Relaxed structures: Pca21 Bi2MoO6(100) on P4mm BaTiO3(110)

1 cell of Bi2MoO6(100) on 4 of BaTiO3(110), with [001] along [1-10]; the film is strained by +2.7% and −0.2% in the plane and +0.1% along its normal. The learned potential PET-MAD placed the film on the substrate, for up to three pairs of terminations. DFT then relaxed up to 6 Å on each side of the interface, with the rest of the substrate held and the rest of the film rigid, and the same atoms of each slab alone.

The interface (28 Ba, 28 Bi, 14 Mo, 168 O and 28 Ti atoms), relaxed in r2SCAN+rVV10:
266
Lattice="0 5.6231 0 -16.1516 0 0 0 0 51.84" pbc="T T F"
O -14.178 1.396 6.554
O -10.14 1.396 6.554
O -6.103 1.396 6.554
O -2.065 1.396 6.554
Ba -12.116 5.618 7.575
Ba -8.078 5.618 7.575
Ba -4.04 5.618 7.575
Ba -0.002 5.618 7.575
O -12.187 2.929 7.737
O -8.149 2.929 7.737
O -4.111 2.929 7.737
O -0.073 2.929 7.737
Ti -14.093 2.592 7.818
Ti -10.055 2.592 7.818
Ti -6.017 2.592 7.818
Ti -1.979 2.592 7.818
O -14.195 4.353 9.061
O -10.158 4.353 9.061
O -6.12 4.353 9.061
O -2.082 4.353 9.061
O -14.167 1.456 9.225
O -10.129 1.456 9.225
O -6.091 1.456 9.225
O -2.053 1.456 9.225
Ti -14.048 5.542 10.531
Ti -10.01 5.542 10.531
Ti -5.972 5.542 10.531
Ti -1.935 5.542 10.531
O -12.204 5.612 10.529
O -8.167 5.612 10.529
O -4.129 5.612 10.529
O -0.091 5.612 10.529
Ba -16.135 2.79 10.574
Ba -12.098 2.79 10.574
Ba -8.06 2.79 10.574
Ba -4.022 2.79 10.574
O -14.177 1.406 11.957
O -10.139 1.406 11.957
O -6.101 1.406 11.957
O -2.063 1.406 11.957
O -14.177 4.217 11.957
O -10.139 4.217 11.957
O -6.101 4.217 11.957
O -2.063 4.217 11.957
Ba -16.139 0 13.362
Ba -12.101 0 13.362
Ba -8.063 0 13.362
Ba -4.025 0 13.362
Ti -14.064 2.812 13.362
O -12.198 2.812 13.362
Ti -10.026 2.812 13.362
O -8.161 2.812 13.362
Ti -5.989 2.812 13.362
O -4.123 2.812 13.362
Ti -1.951 2.812 13.362
O -0.085 2.812 13.362
O -14.177 1.406 14.768
O -10.139 1.406 14.768
O -6.101 1.406 14.768
O -2.063 1.406 14.768
O -14.177 4.217 14.768
O -10.139 4.217 14.768
O -6.101 4.217 14.768
O -2.063 4.217 14.768
Ti -14.064 0 16.174
O -12.198 0 16.174
Ti -10.026 0 16.174
O -8.161 0 16.174
Ti -5.989 0 16.174
O -4.123 0 16.174
Ti -1.951 0 16.174
O -0.085 0 16.174
Ba -16.139 2.812 16.174
Ba -12.101 2.812 16.174
Ba -8.063 2.812 16.174
Ba -4.025 2.812 16.174
O -14.177 1.406 17.58
O -10.139 1.406 17.58
O -6.101 1.406 17.58
O -2.063 1.406 17.58
O -14.177 4.217 17.58
O -10.139 4.217 17.58
O -6.101 4.217 17.58
O -2.063 4.217 17.58
Ba -16.139 0 18.985
Ba -12.101 0 18.985
Ba -8.063 0 18.985
Ba -4.025 0 18.985
Ti -14.064 2.812 18.985
O -12.198 2.812 18.985
Ti -10.026 2.812 18.985
O -8.161 2.812 18.985
Ti -5.989 2.812 18.985
O -4.123 2.812 18.985
Ti -1.951 2.812 18.985
O -0.085 2.812 18.985
O -14.172 1.385 20.393
O -10.151 1.396 20.382
O -6.104 1.422 20.385
O -2.062 1.448 20.389
O -14.183 4.191 20.396
O -10.145 4.201 20.389
O -6.1 4.233 20.382
O -2.063 4.243 20.413
Ti -10.033 0.044 21.747
Ti -14.077 0.003 21.805
O -8.189 0.008 21.782
O -4.121 0.002 21.812
Ba -12.121 2.817 21.76
Ba -8.03 2.827 21.755
Ba -4.013 2.79 21.818
Ba -0.001 2.776 21.837
Ti -1.944 5.537 21.845
O -12.202 5.605 21.804
Ti -5.956 5.605 21.8
O -0.078 5.613 21.82
O -14.166 1.361 23.196
O -10.151 1.365 23.183
O -6.116 1.402 23.203
O -2.084 1.417 23.239
O -14.17 4.195 23.23
O -10.139 4.238 23.21
O -6.128 4.256 23.176
O -2.066 4.265 23.233
Ba -8.084 0.06 24.505
O -12.141 2.787 24.495
O -8.162 2.796 24.471
Ti -9.986 2.897 24.509
Ba -12.057 0.018 24.569
Ti -13.932 2.791 24.609
Ti -6.035 2.784 24.624
O -4.17 2.832 24.622
Ti -1.99 2.59 24.693
O -0.155 2.749 24.732
Ba -16.084 5.505 24.666
Ba -4.123 5.544 24.698
O -14.157 1.375 25.939
O -2.185 1.314 25.985
O -10.138 1.417 26.014
O -6.077 1.437 26.004
O -6.209 4.173 25.997
O -14.144 4.037 26.08
O -10.124 3.98 26.065
O -2.123 4.178 26.198
O -0.231 0.189 27.353
Bi -15.423 2.309 27.367
Mo -10.091 2.491 27.483
Mo -2.005 5.388 27.512
Bi -4.808 2.204 27.566
Bi -7.376 4.901 27.611
O -3.844 0.163 27.697
O -8.283 2.896 27.683
Bi -12.976 5.014 27.725
O -11.861 2.923 27.865
O -9.995 1.19 28.712
O -1.872 1.614 28.733
O -14.206 1.123 28.775
O -6.092 1.09 28.929
O -6.064 3.93 28.895
O -14.242 3.89 28.95
O -1.875 4.415 28.996
O -9.97 4.048 29.152
O -12.001 0.083 29.93
O -3.859 2.996 30.029
Bi -12.912 2.233 30.118
Mo -2.11 2.486 30.243
Bi -4.811 5.15 30.203
Bi -7.356 2.302 30.31
Mo -10.192 5.331 30.31
Bi -15.487 5.112 30.406
O -8.403 0.184 30.572
O -0.353 2.958 30.63
O -2.358 1.153 31.366
O -10.482 1.607 31.443
O -14.195 1.131 31.553
O -6.082 4.026 31.582
O -6.074 1.179 31.68
O -14.197 3.947 31.707
O -10.451 4.442 31.822
O -2.358 3.956 31.938
O -0.339 0.1 32.603
O -8.391 3.011 32.63
Bi -15.441 2.347 32.867
Mo -10.138 2.476 32.948
Bi -7.363 5.221 32.879
Mo -2.083 5.297 33.042
Bi -4.861 2.386 33.105
Bi -12.934 5.138 33.119
O -3.834 0.219 33.317
O -11.869 2.934 33.403
O -9.795 1.166 34.076
O -1.784 1.665 34.142
O -14.191 1.141 34.29
O -6.127 4.026 34.3
O -6.131 1.213 34.426
O -14.196 3.95 34.434
O -1.787 4.478 34.587
O -9.797 3.976 34.655
O -11.873 0.119 35.326
O -3.836 3.027 35.411
Bi -12.931 2.324 35.61
Bi -4.858 5.199 35.621
Mo -2.085 2.486 35.685
Bi -7.367 2.408 35.848
Mo -10.138 5.288 35.779
Bi -15.449 5.151 35.865
O -8.391 0.201 36.095
O -0.341 2.919 36.123
O -2.357 1.145 36.79
O -10.451 1.627 36.907
O -14.17 1.127 37.039
O -6.096 4.017 37.041
O -6.096 1.206 37.165
O -14.17 3.938 37.171
O -10.451 4.442 37.303
O -2.358 3.956 37.418
O -0.339 0.1 38.084
O -8.391 3.011 38.111
Bi -15.441 2.347 38.347
Mo -10.138 2.476 38.429
Bi -7.363 5.221 38.36
Mo -2.083 5.297 38.523
Bi -4.861 2.386 38.586
Bi -12.934 5.138 38.6
O -3.834 0.219 38.798
O -11.869 2.934 38.883
O -9.795 1.166 39.556
O -1.784 1.665 39.622
O -14.191 1.141 39.771
O -6.127 4.026 39.781
O -6.121 1.231 39.936
O -14.214 3.92 39.941
O -9.765 4.03 40.026
O -1.747 4.474 40.057
O -3.876 3.034 40.722
O -11.889 0.057 40.793
Bi -12.886 2.272 41.043
Bi -4.812 5.1 41.145
Mo -2.128 2.5 41.156
Mo -10.098 5.314 41.191
Bi -7.27 2.425 41.329
Bi -15.449 4.928 41.441
O -8.366 0.283 41.553
O -0.423 2.938 41.77
O -2.522 1.182 42.199
O -10.601 1.595 42.373
O -14.082 1.051 42.517
O -6.144 4.015 42.59
O -6.085 1.187 42.732
O -2.721 4.067 42.73
O -10.283 4.381 42.655
O -14.093 3.887 42.835
O -0.465 0.196 43.651
Bi -7.573 5.192 43.723
Bi -12.685 5.225 43.818
Mo -10.195 2.292 43.995
O -8.468 2.876 44.023
Mo -2.107 5.094 44.036
Bi -15.206 1.876 44.125
Bi -5.171 1.803 44.558
O -11.588 3.202 44.646
O -3.393 0.566 44.679
O -10.141 0.858 44.95
O -14.037 0.496 45.161
O -6.221 0.214 45.263
O -1.769 3.998 45.289

The strained slab of Pca21 Bi2MoO6(100) alone (28 Bi, 14 Mo and 84 O atoms), relaxed in r2SCAN+rVV10:
126
Lattice="0 5.6231 0 -16.1516 0 0 0 0 33.6" pbc="T T F"
O -10.369 1.23 7.297
O -5.943 2.927 7.371
O -14.331 3.158 7.492
O -2.016 3.624 7.675
O -8.752 3.381 7.992
Bi -6.942 4.561 8.038
O -0.532 0.313 8.066
O -3.723 0.037 8.476
Bi -13.187 4.592 8.461
Mo -10.063 2.286 8.588
Mo -2.008 5.061 8.618
Bi -15.696 2.329 8.854
Bi -4.611 2.291 8.92
O -11.723 3.001 8.94
O -14.284 1.011 9.843
O -9.509 1.204 9.879
O -1.99 1.559 9.936
O -6.109 3.939 9.896
O -6.061 1.118 10.005
O -14.253 3.813 10.123
O -1.727 4.39 10.266
O -9.678 3.914 10.425
O -11.784 0.064 10.833
Bi -12.912 2.052 11.193
O -3.874 3.011 11.154
Bi -4.936 5.159 11.317
Mo -2.125 2.442 11.438
Bi -7.388 2.226 11.458
Mo -10.089 5.241 11.454
Bi -15.458 5.035 11.58
O -0.318 2.806 11.768
O -8.353 0.182 11.897
O -2.402 1.12 12.57
O -10.507 1.567 12.598
O -14.157 1.039 12.681
O -6.105 3.986 12.689
O -6.049 1.13 12.81
O -14.176 3.861 12.87
O -10.448 4.39 12.974
O -2.355 3.904 13.089
O -0.336 0.048 13.755
O -8.388 2.959 13.782
Bi -15.438 2.295 14.018
Bi -7.361 5.169 14.031
Mo -10.135 2.425 14.1
Mo -2.081 5.245 14.194
Bi -4.858 2.335 14.257
Bi -12.931 5.087 14.271
O -3.831 0.168 14.469
O -11.867 2.882 14.554
O -9.792 1.114 15.227
O -1.781 1.613 15.293
O -14.188 1.09 15.442
O -6.124 3.974 15.452
O -6.128 1.161 15.578
O -14.193 3.898 15.586
O -1.784 4.426 15.739
O -9.794 3.924 15.806
O -11.87 0.067 16.477
O -3.833 2.975 16.563
Bi -12.928 2.272 16.762
Mo -2.082 2.434 16.836
Bi -4.855 5.147 16.772
Mo -10.135 5.236 16.931
Bi -7.364 2.356 16.999
Bi -15.446 5.099 17.017
O -8.388 0.149 17.247
O -0.338 2.867 17.274
O -2.354 1.093 17.942
O -10.448 1.575 18.058
O -14.167 1.075 18.19
O -6.093 3.965 18.193
O -6.093 1.155 18.316
O -14.167 3.886 18.322
O -10.448 4.39 18.455
O -2.355 3.904 18.57
O -0.336 0.048 19.236
O -8.388 2.959 19.262
Bi -15.438 2.295 19.499
Bi -7.361 5.169 19.512
Mo -10.135 2.425 19.581
Bi -4.858 2.335 19.738
Mo -2.081 5.245 19.675
Bi -12.931 5.087 19.752
O -3.831 0.168 19.95
O -11.867 2.882 20.035
O -9.792 1.114 20.708
O -1.781 1.613 20.774
O -14.188 1.09 20.923
O -6.124 3.974 20.933
O -6.119 1.179 21.087
O -14.211 3.868 21.092
O -9.762 3.978 21.177
O -1.744 4.422 21.209
O -11.887 0.005 21.945
O -3.873 2.982 21.874
Bi -12.883 2.22 22.194
Mo -2.125 2.448 22.307
Bi -4.809 5.048 22.296
Mo -10.095 5.262 22.343
Bi -7.267 2.373 22.481
Bi -15.446 4.876 22.593
O -8.364 0.231 22.704
O -0.42 2.886 22.922
O -2.519 1.13 23.351
O -10.598 1.543 23.524
O -14.079 0.999 23.669
O -6.141 3.963 23.742
O -10.28 4.329 23.807
O -6.082 1.135 23.883
O -2.718 4.015 23.881
O -14.09 3.835 23.987
O -0.462 0.144 24.802
Bi -7.57 5.14 24.875
Bi -12.682 5.173 24.97
Mo -10.192 2.24 25.146
O -8.465 2.825 25.175
Mo -2.104 5.042 25.187
Bi -15.204 1.824 25.276
Bi -5.168 1.751 25.709
O -3.39 0.514 25.83
O -11.585 3.15 25.797
O -10.138 0.806 26.102
O -14.034 0.444 26.313
O -6.218 0.162 26.415
O -1.766 3.946 26.441

The interface (28 Ba, 28 Bi, 14 Mo, 168 O and 28 Ti atoms), relaxed in r2SCAN+rVV10:
266
Lattice="0 5.6231 0 -16.1516 0 0 0 0 51.84" pbc="T T F"
O -14.178 1.396 6.561
O -10.14 1.396 6.561
O -6.103 1.396 6.561
O -2.065 1.396 6.561
Ba -12.116 5.618 7.582
Ba -8.078 5.618 7.582
Ba -4.04 5.618 7.582
Ba -0.002 5.618 7.582
O -12.187 2.929 7.744
O -8.149 2.929 7.744
O -4.111 2.929 7.744
O -0.073 2.929 7.744
Ti -14.093 2.592 7.824
Ti -10.055 2.592 7.824
Ti -6.017 2.592 7.824
Ti -1.979 2.592 7.824
O -14.195 4.353 9.067
O -10.158 4.353 9.067
O -6.12 4.353 9.067
O -2.082 4.353 9.067
O -14.167 1.456 9.231
O -10.129 1.456 9.231
O -6.091 1.456 9.231
O -2.053 1.456 9.231
Ti -14.048 5.542 10.537
Ti -10.01 5.542 10.537
Ti -5.972 5.542 10.537
Ti -1.935 5.542 10.537
O -12.204 5.612 10.535
O -8.167 5.612 10.535
O -4.129 5.612 10.535
O -0.091 5.612 10.535
Ba -16.135 2.79 10.581
Ba -12.098 2.79 10.581
Ba -8.06 2.79 10.581
Ba -4.022 2.79 10.581
O -14.177 1.406 11.963
O -10.139 1.406 11.963
O -6.101 1.406 11.963
O -2.063 1.406 11.963
O -14.177 4.217 11.963
O -10.139 4.217 11.963
O -6.101 4.217 11.963
O -2.063 4.217 11.963
Ba -16.139 0 13.369
Ba -12.101 0 13.369
Ba -8.063 0 13.369
Ba -4.025 0 13.369
Ti -14.064 2.812 13.369
O -12.198 2.812 13.369
Ti -10.026 2.812 13.369
O -8.161 2.812 13.369
Ti -5.989 2.812 13.369
O -4.123 2.812 13.369
Ti -1.951 2.812 13.369
O -0.085 2.812 13.369
O -14.177 1.406 14.774
O -10.139 1.406 14.774
O -6.101 1.406 14.774
O -2.063 1.406 14.774
O -14.177 4.217 14.774
O -10.139 4.217 14.774
O -6.101 4.217 14.774
O -2.063 4.217 14.774
Ti -14.064 0 16.18
O -12.198 0 16.18
Ti -10.026 0 16.18
O -8.161 0 16.18
Ti -5.989 0 16.18
O -4.123 0 16.18
Ti -1.951 0 16.18
O -0.085 0 16.18
Ba -16.139 2.812 16.18
Ba -12.101 2.812 16.18
Ba -8.063 2.812 16.18
Ba -4.025 2.812 16.18
O -14.177 1.406 17.586
O -10.139 1.406 17.586
O -6.101 1.406 17.586
O -2.063 1.406 17.586
O -14.177 4.217 17.586
O -10.139 4.217 17.586
O -6.101 4.217 17.586
O -2.063 4.217 17.586
Ba -16.139 0 18.992
Ba -12.101 0 18.992
Ba -8.063 0 18.992
Ba -4.025 0 18.992
Ti -14.064 2.812 18.992
O -12.198 2.812 18.992
Ti -10.026 2.812 18.992
O -8.161 2.812 18.992
Ti -5.989 2.812 18.992
O -4.123 2.812 18.992
Ti -1.951 2.812 18.992
O -0.085 2.812 18.992
O -14.175 1.404 20.404
O -10.146 1.395 20.39
O -6.106 1.403 20.387
O -2.062 1.447 20.392
O -14.182 4.21 20.402
O -10.147 4.201 20.395
O -6.103 4.214 20.39
O -2.059 4.244 20.419
Ti -10.028 0.041 21.755
Ti -5.96 0.005 21.799
O -4.126 0 21.808
Ba -16.149 2.778 21.842
Ba -12.127 2.812 21.771
Ba -8.035 2.825 21.76
Ba -4.008 2.796 21.823
Ti -14.086 5.607 21.818
O -12.205 5.613 21.81
O -8.187 5.621 21.793
O -0.073 5.616 21.833
Ti -1.937 5.542 21.852
O -14.172 1.368 23.231
O -10.147 1.365 23.191
O -6.119 1.385 23.181
O -2.076 1.426 23.232
O -14.17 4.208 23.221
O -10.148 4.234 23.214
O -6.122 4.239 23.202
O -2.072 4.274 23.238
Ba -12.056 0.024 24.535
Ba -8.078 0.05 24.546
O -12.168 2.783 24.509
O -8.164 2.8 24.471
Ti -9.986 2.895 24.517
Ti -13.962 2.781 24.627
Ti -6.045 2.812 24.609
Ti -1.96 2.598 24.69
O -4.16 2.802 24.651
O -0.129 2.786 24.683
Ba -16.091 5.52 24.716
Ba -4.119 5.55 24.669
O -2.073 1.303 25.97
O -14.201 1.416 26.012
O -10.143 1.423 26.021
O -6.126 1.4 25.955
O -14.133 4.139 26.041
O -10.132 3.985 26.064
O -6.189 4.079 26.055
O -2.083 4.172 26.203
O -3.945 0.169 27.415
Bi -15.473 2.248 27.51
Bi -4.876 2.249 27.452
Mo -10.248 2.502 27.485
Mo -2.149 5.389 27.516
O -0.323 0.186 27.628
O -12.03 2.932 27.644
Bi -12.98 4.972 27.623
Bi -7.374 4.947 27.709
O -8.459 2.921 27.902
O -10.351 1.203 28.717
O -2.266 1.621 28.73
O -6.12 1.102 28.813
O -14.223 1.103 28.908
O -14.257 3.952 28.9
O -6.091 3.869 28.96
O -2.239 4.424 29.007
O -10.373 4.057 29.156
O -8.341 0.086 29.942
Bi -7.428 2.229 30.129
O -0.295 3.001 30.063
Mo -2.049 2.49 30.247
Bi -15.522 5.148 30.212
Bi -12.972 2.303 30.32
Mo -10.14 5.337 30.316
Bi -4.854 5.116 30.403
O -11.935 0.196 30.579
O -3.812 2.953 30.61
O -1.816 1.152 31.369
O -9.855 1.614 31.447
O -6.134 1.128 31.565
O -14.254 4.038 31.591
O -14.259 1.189 31.68
O -6.134 3.947 31.711
O -9.882 4.447 31.827
O -1.823 3.961 31.943
O -3.843 0.105 32.608
O -11.942 3.016 32.635
Bi -4.892 2.352 32.872
Bi -12.97 5.226 32.884
Mo -10.195 2.481 32.953
Mo -2.098 5.302 33.047
Bi -15.472 2.391 33.11
Bi -7.399 5.144 33.124
O -0.347 0.224 33.322
O -8.464 2.939 33.408
O -10.538 1.171 34.081
O -2.397 1.67 34.147
O -6.142 1.146 34.295
O -14.206 4.031 34.305
O -14.202 1.218 34.431
O -6.137 3.955 34.44
O -2.395 4.483 34.592
O -10.536 3.981 34.66
O -8.46 0.124 35.331
O -0.345 3.032 35.417
Bi -7.402 2.329 35.615
Bi -15.475 5.204 35.626
Mo -2.096 2.491 35.69
Mo -10.195 5.293 35.784
Bi -12.966 2.412 35.853
Bi -4.884 5.156 35.87
O -11.942 0.206 36.1
O -3.841 2.924 36.128
O -1.825 1.15 36.795
O -9.882 1.632 36.912
O -6.163 1.131 37.044
O -14.237 4.022 37.046
O -14.237 1.211 37.17
O -6.163 3.943 37.176
O -9.882 4.447 37.308
O -1.823 3.961 37.423
O -3.843 0.105 38.089
O -11.942 3.016 38.116
Bi -4.892 2.352 38.352
Mo -10.195 2.481 38.434
Bi -12.97 5.226 38.365
Mo -2.098 5.302 38.528
Bi -15.472 2.391 38.591
Bi -7.399 5.144 38.605
O -0.347 0.224 38.803
O -8.464 2.939 38.889
O -10.538 1.171 39.562
O -2.397 1.67 39.627
O -6.142 1.146 39.776
O -14.206 4.031 39.786
O -14.209 1.219 39.936
O -6.123 3.973 39.939
O -10.553 4.021 40.119
O -2.402 4.489 40.064
O -8.421 0.115 40.722
O -0.299 2.982 40.724
Bi -7.453 2.274 41.084
Bi -15.569 5.099 41.111
Mo -2.072 2.531 41.15
Bi -13.088 2.444 41.344
Mo -10.143 5.298 41.269
Bi -4.971 5.189 41.374
O -11.864 0.264 41.716
O -3.804 3.033 41.691
O -1.814 1.227 42.255
O -9.653 1.597 42.38
O -6.18 1.147 42.607
O -14.263 4.014 42.57
O -14.305 1.177 42.719
O -6.227 3.923 42.703
O -1.441 4.058 42.662
O -9.733 4.38 42.697
O -3.804 5.448 43.739
Bi -4.868 2.421 43.754
O -11.903 2.826 43.803
Bi -12.927 5.265 43.758
Mo -10.236 2.187 43.964
Mo -2.116 4.939 44.059
Bi -7.429 4.58 44.43
Bi -15.408 1.856 44.477
O -0.942 0.541 44.707
O -10.438 0.743 44.872
O -8.965 3.11 44.865
O -2.252 3.72 45.249
O -14.271 0.381 45.282
O -6.189 3.189 45.253

The strained slab of Pca21 Bi2MoO6(100) alone (28 Bi, 14 Mo and 84 O atoms), relaxed in r2SCAN+rVV10:
126
Lattice="0 5.6231 0 -16.1516 0 0 0 0 33.6" pbc="T T F"
O -6.101 0.328 7.296
O -10.038 0.847 7.302
O -14.209 3.142 7.27
O -3.321 0.233 7.658
O -1.855 3.475 7.664
O -11.384 3.276 7.835
Bi -4.857 1.698 8.117
Bi -13.062 4.596 8.071
Mo -10.184 2.072 8.481
Mo -2.064 4.922 8.562
O -0.4 5.564 8.736
Bi -15.539 2.372 8.788
O -8.498 2.594 8.786
Bi -7.429 5.155 8.775
O -2.587 1.519 9.833
O -14.141 3.911 9.841
O -6.045 1.038 9.853
O -10.835 1.193 9.892
O -6.113 3.89 9.921
O -14.191 1.125 9.956
O -2.669 4.348 10.146
O -10.513 3.976 10.279
O -8.491 0.143 10.825
O -0.456 3.02 10.833
Bi -7.313 2.308 11.176
Bi -15.363 5.186 11.208
Mo -2.181 2.425 11.268
Bi -12.893 2.238 11.427
Mo -10.224 5.274 11.383
Bi -4.862 5.029 11.454
O -11.983 0.126 11.827
O -3.9 2.865 11.81
O -1.778 1.133 12.402
O -9.852 1.582 12.515
O -6.166 1.095 12.612
O -14.23 3.968 12.611
O -14.275 1.132 12.725
O -6.206 3.862 12.732
O -9.881 4.397 12.894
O -1.823 3.912 13.009
O -3.842 0.055 13.675
O -11.942 2.967 13.702
Bi -4.891 2.302 13.938
Mo -10.195 2.432 14.02
Bi -12.969 5.176 13.951
Mo -2.097 5.253 14.114
Bi -15.471 2.342 14.177
Bi -7.399 5.094 14.191
O -0.347 0.175 14.389
O -8.463 2.89 14.474
O -10.537 1.122 15.148
O -2.397 1.621 15.213
O -6.141 1.097 15.362
O -14.206 3.982 15.372
O -14.202 1.169 15.498
O -6.136 3.906 15.506
O -10.536 3.931 15.727
O -2.394 4.434 15.659
O -8.46 0.075 16.398
O -0.345 2.982 16.483
Bi -7.402 2.279 16.682
Bi -15.475 5.154 16.693
Mo -2.096 2.442 16.756
Bi -12.966 2.363 16.92
Bi -4.884 5.107 16.937
Mo -10.194 5.244 16.851
O -11.942 0.157 17.167
O -3.84 2.875 17.195
O -1.824 1.101 17.862
O -9.881 1.583 17.979
O -6.163 1.082 18.11
O -14.237 3.973 18.113
O -14.237 1.162 18.237
O -6.163 3.894 18.243
O -9.881 4.397 18.375
O -1.823 3.912 18.49
O -3.842 0.055 19.156
O -11.942 2.967 19.183
Bi -4.891 2.302 19.419
Bi -12.969 5.176 19.432
Mo -10.195 2.432 19.501
Mo -2.097 5.253 19.595
Bi -15.471 2.342 19.658
Bi -7.399 5.094 19.672
O -0.347 0.175 19.87
O -8.463 2.89 19.955
O -10.537 1.122 20.628
O -2.397 1.621 20.694
O -6.141 1.097 20.843
O -14.206 3.982 20.853
O -14.209 1.169 21.003
O -6.122 3.923 21.006
O -2.402 4.439 21.131
O -10.553 3.971 21.186
O -8.42 0.066 21.788
O -0.298 2.933 21.791
Bi -7.452 2.224 22.151
Mo -2.071 2.481 22.217
Bi -15.568 5.049 22.177
Mo -10.142 5.248 22.335
Bi -13.088 2.394 22.411
Bi -4.971 5.14 22.441
O -11.864 0.214 22.783
O -3.804 2.984 22.757
O -1.813 1.178 23.322
O -9.652 1.547 23.447
O -14.263 3.964 23.637
O -6.18 1.098 23.674
O -1.44 4.009 23.728
O -14.305 1.127 23.786
O -6.227 3.874 23.77
O -9.733 4.331 23.764
Bi -4.868 2.372 24.821
Bi -12.927 5.215 24.825
O -3.803 5.398 24.806
O -11.903 2.777 24.87
Mo -10.236 2.138 25.031
Mo -2.116 4.889 25.126
Bi -15.408 1.806 25.544
Bi -7.428 4.531 25.497
O -0.942 0.492 25.773
O -10.437 0.694 25.939
O -8.964 3.061 25.932
O -14.27 0.331 26.349
O -6.188 3.139 26.319
O -2.252 3.671 26.316
